Relaxed structures: Pm-3m KTaO3(110) on I4/mmm Bi2O2Se(103)

3 cells of KTaO3(110) on 2 of Bi2O2Se(103), with [001] along [010]; the film is strained by +0.0% and −2.5% in the plane and +0.7% along its normal. The learned potential PET-MAD placed the film on the substrate, for up to three pairs of terminations. DFT then relaxed up to 6 Å on each side of the interface, with the rest of the substrate held and the rest of the film rigid, and the same atoms of each slab alone.

The interface (32 Bi, 21 K, 95 O, 16 Se and 21 Ta atoms), relaxed in r2SCAN+rVV10:
185
Lattice="3.8845 0 0 0 16.8887 0 0 0 56" pbc="T T F"
O 1.914 6.685 6.962
O 3.856 15.13 6.962
Bi 1.919 4.446 7.491
Bi 3.861 12.89 7.491
Se 3.872 1.992 7.756
Bi 3.804 7.522 7.795
Se 1.93 10.436 7.756
Bi 1.862 15.966 7.795
O 3.864 5.377 8.3
O 1.922 13.822 8.3
O 1.933 4.138 9.686
O 3.875 12.583 9.686
Bi 1.938 1.848 10.089
Bi 3.88 10.293 10.089
Se 1.968 7.634 10.319
Se 0.026 16.078 10.319
Bi 3.873 4.982 10.639
Bi 1.931 13.427 10.639
O 3.877 2.798 11.107
O 1.934 11.242 11.107
O 1.942 1.405 12.471
O 0 9.85 12.471
Bi 0 7.597 13.007
Bi 1.942 16.041 13.007
Se 1.942 4.957 13.174
Se 0 13.402 13.174
Bi 0 2.318 13.341
Bi 1.942 10.763 13.341
O 0 0.065 13.877
O 1.942 8.509 13.877
O 0 7.169 15.283
O 1.942 15.614 15.283
Bi 0 4.916 15.818
Bi 1.942 13.361 15.818
Se 1.942 2.277 15.986
Se 0 10.721 15.986
Bi 1.942 8.082 16.153
Bi 0 16.527 16.153
O 1.942 5.829 16.688
O 0 14.274 16.688
O 0 4.489 18.094
O 1.942 12.933 18.094
Bi 0 2.236 18.63
Bi 1.942 10.68 18.63
Se 0 8.041 18.797
Se 1.942 16.485 18.797
Bi 1.942 5.402 18.965
Bi 0 13.846 18.965
O 1.942 3.149 19.5
O 0 11.593 19.5
O 0 1.809 20.906
O 1.942 10.253 20.906
Bi 1.942 8 21.441
Bi 0 16.444 21.441
Se 0 5.361 21.609
Se 1.942 13.805 21.609
Bi 1.942 2.721 21.776
Bi 0 11.166 21.776
O 1.942 0.469 22.312
O 0 8.913 22.312
O 1.986 7.605 23.705
O 3.845 16.033 23.715
Bi 2.042 5.329 24.347
Bi 3.797 13.728 24.263
Se 1.941 11.12 24.358
Bi 0.032 8.535 24.544
Se 3.854 2.686 24.627
Bi 1.879 16.87 24.579
O 0.069 6.284 25.032
O 1.884 14.684 25.088
O 3.766 13.419 26.487
O 2.154 4.829 26.604
Bi 2.354 2.51 27.108
Bi 3.708 11.204 27.167
Se 2.102 8.289 27.315
Se 0.023 0.156 27.399
Bi 3.875 6.125 27.361
Bi 1.909 14.284 27.419
O 1.801 12.132 27.782
O 3.433 2.949 29.021
O 3.561 14.114 29.238
O 3.627 10.767 29.314
O 3.458 5.697 29.556
K 1.541 1.296 30.432
K 1.618 12.425 30.385
Ta 3.469 4.117 30.542
O 1.617 15.498 30.567
K 1.559 6.869 30.703
O 1.526 4.027 30.764
O 1.609 9.5 30.761
Ta 3.562 15.193 30.76
Ta 3.53 9.765 30.869
O 3.537 16.774 31.997
O 3.491 2.607 32.069
O 3.544 8.195 32.074
O 3.536 11.11 32.126
O 3.548 13.894 32.08
O 3.491 5.43 32.221
Ta 3.512 1.297 33.441
O 1.573 1.197 33.548
K 1.563 4.034 33.497
Ta 3.514 6.796 33.52
O 1.591 12.517 33.463
K 1.588 15.392 33.542
O 1.575 6.906 33.604
K 1.583 9.615 33.593
Ta 3.53 12.512 33.621
O 3.519 2.65 34.933
O 3.529 11.131 34.935
O 3.528 13.881 34.936
O 3.518 16.649 34.934
O 3.522 5.482 35.002
O 3.517 8.347 34.96
K 1.579 1.242 36.373
O 1.579 4.057 36.372
Ta 3.521 4.056 36.372
K 1.579 6.872 36.373
O 1.579 9.686 36.372
Ta 3.521 9.686 36.372
K 1.579 12.502 36.373
O 1.579 15.316 36.372
Ta 3.521 15.315 36.372
O 3.521 2.65 37.792
O 3.521 5.465 37.788
O 3.521 8.28 37.792
O 3.521 11.094 37.788
O 3.521 13.91 37.792
O 3.521 16.724 37.788
O 1.579 1.242 39.207
Ta 3.521 1.241 39.207
K 1.579 4.057 39.207
O 1.579 6.872 39.207
Ta 3.521 6.871 39.207
K 1.579 9.687 39.207
O 1.579 12.501 39.207
Ta 3.521 12.501 39.207
K 1.579 15.316 39.207
O 3.521 2.65 40.622
O 3.521 5.465 40.626
O 3.521 8.279 40.622
O 3.521 11.095 40.626
O 3.521 13.909 40.622
O 3.521 16.724 40.626
K 1.579 1.242 42.041
O 1.579 4.057 42.041
Ta 3.521 4.056 42.041
K 1.579 6.872 42.041
O 1.579 9.686 42.041
Ta 3.521 9.686 42.041
K 1.579 12.502 42.041
O 1.579 15.316 42.041
Ta 3.521 15.315 42.041
O 3.521 2.65 43.461
O 3.521 5.465 43.456
O 3.521 8.28 43.461
O 3.521 11.094 43.456
O 3.521 13.91 43.461
O 3.521 16.724 43.456
O 1.578 1.197 44.838
K 1.578 4.063 44.839
O 1.578 6.826 44.838
K 1.578 9.692 44.839
O 1.578 12.456 44.838
K 1.578 15.322 44.839
Ta 3.516 1.304 44.881
Ta 3.516 6.933 44.881
Ta 3.516 12.563 44.881
O 3.521 5.368 46.221
O 3.521 10.998 46.221
O 3.521 16.628 46.221
O 3.522 2.441 46.413
O 3.522 8.07 46.413
O 3.522 13.7 46.413
Ta 3.52 4.175 47.617
Ta 3.52 9.804 47.617
Ta 3.52 15.434 47.617
O 1.579 3.781 47.744
O 1.579 9.411 47.744
O 1.579 15.04 47.744
K 1.579 1.201 48.281
K 1.579 6.83 48.281
K 1.579 12.46 48.281
O 3.521 5.258 49.045
O 3.521 10.888 49.045
O 3.521 16.517 49.045

The strained slab of Pm-3m KTaO3(110) alone (21 K, 63 O and 21 Ta atoms), relaxed in r2SCAN+rVV10:
105
Lattice="3.8845 0 0 0 16.8887 0 0 0 33.6" pbc="T T F"
K 1.567 12.486 6.635
O 3.509 10.742 7.12
O 3.51 14.241 7.077
O 3.51 5.315 7.255
K 1.568 6.874 8.043
O 1.568 3.77 8.489
K 1.568 1.179 8.617
O 1.567 9.441 8.59
O 1.567 15.482 8.583
Ta 3.51 4.205 8.662
Ta 3.51 9.86 8.677
Ta 3.51 15.063 8.67
O 3.51 2.521 9.927
O 3.509 8.117 9.9
O 3.51 16.739 9.942
O 3.51 13.79 10.012
O 3.509 5.397 10.061
O 3.509 11.08 10.062
Ta 3.51 1.218 11.368
O 1.567 6.841 11.448
Ta 3.51 6.919 11.413
K 1.567 9.651 11.409
K 1.568 15.327 11.428
O 1.567 1.201 11.46
K 1.567 4.02 11.469
O 1.567 12.467 11.489
Ta 3.51 12.482 11.501
O 3.51 2.641 12.828
O 3.509 8.306 12.808
O 3.51 13.874 12.849
O 3.509 16.653 12.825
O 3.509 5.462 12.85
O 3.51 11.066 12.852
K 1.567 1.235 14.261
O 1.567 4.05 14.26
Ta 3.51 4.049 14.26
K 1.567 6.865 14.261
O 1.567 9.679 14.26
Ta 3.51 9.679 14.26
K 1.567 12.495 14.261
O 1.567 15.309 14.26
Ta 3.51 15.308 14.26
O 3.51 2.643 15.68
O 3.51 5.457 15.676
O 3.51 8.273 15.68
O 3.51 11.087 15.676
O 3.51 13.903 15.68
O 3.51 16.717 15.676
O 1.567 1.235 17.095
Ta 3.51 1.234 17.095
K 1.567 4.05 17.095
O 1.567 6.865 17.095
Ta 3.51 6.864 17.095
K 1.567 9.68 17.095
O 1.567 12.494 17.095
Ta 3.51 12.493 17.095
K 1.567 15.309 17.095
O 3.51 2.643 18.51
O 3.51 5.458 18.514
O 3.51 8.272 18.51
O 3.51 11.088 18.514
O 3.51 13.902 18.51
O 3.51 16.717 18.514
K 1.567 1.235 19.929
O 1.567 4.05 19.929
Ta 3.51 4.049 19.929
K 1.567 6.865 19.929
O 1.567 9.679 19.929
Ta 3.51 9.679 19.929
K 1.567 12.495 19.929
O 1.567 15.309 19.929
Ta 3.51 15.308 19.929
O 3.51 2.643 21.349
O 3.51 5.457 21.344
O 3.51 8.273 21.349
O 3.51 11.087 21.344
O 3.51 13.903 21.349
O 3.51 16.717 21.344
O 1.567 1.19 22.726
K 1.567 4.056 22.727
O 1.567 6.819 22.726
K 1.567 9.685 22.727
O 1.567 12.449 22.726
K 1.567 15.315 22.727
Ta 3.504 1.297 22.769
Ta 3.504 6.926 22.769
Ta 3.504 12.556 22.769
O 3.51 5.361 24.109
O 3.51 10.991 24.109
O 3.51 16.62 24.109
O 3.51 2.434 24.301
O 3.51 8.063 24.301
O 3.51 13.693 24.301
Ta 3.509 4.168 25.505
Ta 3.509 9.797 25.505
Ta 3.509 15.427 25.505
O 1.568 3.774 25.631
O 1.568 9.404 25.631
O 1.568 15.034 25.631
K 1.567 1.194 26.169
K 1.567 6.823 26.169
K 1.567 12.453 26.169
O 3.509 5.251 26.933
O 3.509 10.881 26.933
O 3.509 16.51 26.933
